Relaxed crystal structures

Mg2Pd4Si (P4/mmm), relaxed in r2SCAN:
{"group": "P4/mmm", "cell": {"a": 4.063, "c": 6.599}, "sites": [["Mg", "1a", 0, 0, 0], ["Mg", "1c", 0.5, 0.5, 0], ["Pd", "4i", 0, 0.5, 0.2865], ["Si", "1d", 0.5, 0.5, 0.5]]}

MgPt2Si (P-6m2), relaxed in r2SCAN:
{"group": "P-6m2", "cell": {"a": 3.303, "c": 7.123}, "sites": [["Mg", "1a", 0, 0, 0], ["Pt", "2h", "1/3", "2/3", 0.2981], ["Si", "1f", "2/3", "1/3", 0.5]]}

Mg2Pt4Si (I4/mmm), relaxed in r2SCAN:
{"group": "I4/mmm", "cell": {"a": 4.01, "c": 13.532}, "sites": [["Mg", "4e", 0, 0, 0.2567], ["Pt", "8g", 0, 0.5, 0.1072], ["Si", "2a", 0, 0, 0]]}
